Relaxed structures from a DFT study of atomic Rh adsorbed on Rh(111) precovered with 9.9 AlF per nm²

They can include metastable forms and reference structures, such as a clean host or a free molecule. Learned potentials proposed many of the starting structures, and made any amorphous part.

A slab (Al10F10Rh65), relaxed in rev-vdW-DF2 with the first 32 atoms held:
85
Lattice="10.7803 0 0 -5.3901 9.336 0 0 0 22.5" pbc="T T F"
Rh 0 1.556 6
Rh 2.695 1.556 6
Rh 5.39 1.556 6
Rh 8.085 1.556 6
Rh -1.347 3.89 6
Rh 1.347 3.89 6
Rh 4.043 3.89 6
Rh 6.738 3.89 6
Rh -2.695 6.224 6
Rh 0 6.224 6
Rh 2.695 6.224 6
Rh 5.39 6.224 6
Rh -4.043 8.558 6
Rh -1.348 8.558 6
Rh 1.348 8.558 6
Rh 4.043 8.558 6
Rh 1.347 0.778 8.2
Rh 4.043 0.778 8.2
Rh 6.738 0.778 8.2
Rh 9.433 0.778 8.2
Rh 0 3.112 8.2
Rh 2.695 3.112 8.2
Rh 5.39 3.112 8.2
Rh 8.085 3.112 8.2
Rh -1.347 5.446 8.2
Rh 1.347 5.446 8.2
Rh 4.043 5.446 8.2
Rh 6.738 5.446 8.2
Rh -2.695 7.78 8.2
Rh 0 7.78 8.2
Rh 2.695 7.78 8.2
Rh 5.39 7.78 8.2
Rh 0.004 -0.001 10.38
Rh 2.687 0.005 10.386
Rh 5.38 0.001 10.382
Rh 8.082 0.005 10.397
Rh -1.349 2.336 10.393
Rh 1.347 2.343 10.397
Rh 4.041 2.338 10.356
Rh 6.741 2.336 10.372
Rh -2.688 4.667 10.378
Rh -0.007 4.671 10.408
Rh 2.685 4.668 10.369
Rh 5.4 4.666 10.372
Rh -4.036 6.993 10.37
Rh -1.35 7.001 10.392
Rh 1.335 7.012 10.373
Rh 4.04 7.008 10.367
Rh 2.671 6.232 12.499
Rh 0.007 1.541 12.633
Rh 2.714 1.575 12.59
Rh 5.37 1.6 12.575
Rh 8.05 1.57 12.626
Rh 4.052 3.894 12.578
Rh 6.735 3.891 12.58
Rh -2.717 6.201 12.642
Rh 5.394 6.212 12.598
Rh -4.056 8.525 12.585
Rh -1.41 8.559 12.641
Rh 1.292 8.563 12.639
Rh 4.065 8.571 12.625
Rh -1.375 3.909 12.654
Rh 1.338 3.865 12.672
Rh -0.026 6.257 12.668
Al 1.415 0.739 14.458
Al -1.314 2.291 14.529
Al 5.246 0.135 14.55
Al 2.746 4.577 14.566
Al 0.036 4.725 14.641
Al 4.121 7.017 14.551
Al 2.687 9.228 14.568
Al 5.237 3.048 14.653
Al 6.622 5.78 14.694
Al -1.575 7.066 14.713
Rh 1.734 6.878 14.805
F 6.379 4.18 15.59
F 5.446 1.556 15.73
F 3.804 3.628 15.728
F 8.746 1.131 15.773
F -0.466 3.301 15.766
F -0.796 5.806 15.843
F 5.286 6.525 15.818
F -3.046 6.731 15.761
F -0.971 8.443 15.809
F 1.446 0.701 16.124

A slab (Al10F10Rh65), relaxed in rev-vdW-DF2 with the first 32 atoms held:
85
Lattice="10.7803 0 0 -5.3901 9.336 0 0 0 22.5" pbc="T T F"
Rh 0 1.556 6
Rh 2.695 1.556 6
Rh 5.39 1.556 6
Rh 8.085 1.556 6
Rh -1.347 3.89 6
Rh 1.347 3.89 6
Rh 4.043 3.89 6
Rh 6.738 3.89 6
Rh -2.695 6.224 6
Rh 0 6.224 6
Rh 2.695 6.224 6
Rh 5.39 6.224 6
Rh -4.043 8.558 6
Rh -1.348 8.558 6
Rh 1.348 8.558 6
Rh 4.043 8.558 6
Rh 1.347 0.778 8.2
Rh 4.043 0.778 8.2
Rh 6.738 0.778 8.2
Rh 9.433 0.778 8.2
Rh 0 3.112 8.2
Rh 2.695 3.112 8.2
Rh 5.39 3.112 8.2
Rh 8.085 3.112 8.2
Rh -1.347 5.446 8.2
Rh 1.347 5.446 8.2
Rh 4.043 5.446 8.2
Rh 6.738 5.446 8.2
Rh -2.695 7.78 8.2
Rh 0 7.78 8.2
Rh 2.695 7.78 8.2
Rh 5.39 7.78 8.2
Rh 5.385 0.006 10.364
Rh 8.078 0.014 10.388
Rh 10.776 0.001 10.376
Rh -1.348 2.334 10.39
Rh 1.344 2.332 10.364
Rh 4.038 2.341 10.355
Rh 6.738 2.337 10.391
Rh -0.001 4.669 10.386
Rh 2.687 4.668 10.375
Rh 5.391 4.678 10.39
Rh 8.087 4.654 10.387
Rh -4.039 7.001 10.376
Rh -1.348 7.005 10.376
Rh 1.353 7.006 10.374
Rh 4.039 7.003 10.391
Rh -2.694 9.332 10.391
Rh 5.345 1.556 12.548
Rh -2.713 6.212 12.534
Rh 0.025 1.549 12.552
Rh 2.688 1.58 12.591
Rh 1.355 3.884 12.607
Rh 4.015 3.889 12.578
Rh 0.022 6.228 12.607
Rh 2.68 6.229 12.6
Rh 5.367 6.284 12.625
Rh -4.067 8.561 12.627
Rh 1.328 8.571 12.577
Rh 4 8.57 12.625
Rh 8.058 1.554 12.712
Rh -1.328 3.903 12.657
Rh 6.701 3.865 12.655
Rh -1.309 8.572 12.67
Al -1.226 2.232 14.524
Al 5.289 4.792 14.539
Al 6.561 1.07 14.602
Al 7.994 4.568 14.615
Al -1.304 6.941 14.575
Al 2.66 7.757 14.646
Al -2.669 9.332 14.568
Al 2.919 2.972 14.686
Al 1.02 5.25 14.672
Al 5.279 8.774 14.7
Rh -3.744 6.915 14.841
F 1.663 8.957 15.623
F -0.436 1.052 15.664
F 2.911 1.428 15.741
F 1.569 3.798 15.677
F 4.154 3.967 15.711
F 2.114 6.347 15.654
F 8.835 3.358 15.785
F -0.333 5.893 15.78
F 4.053 8 15.824
F 6.13 2.05 15.91
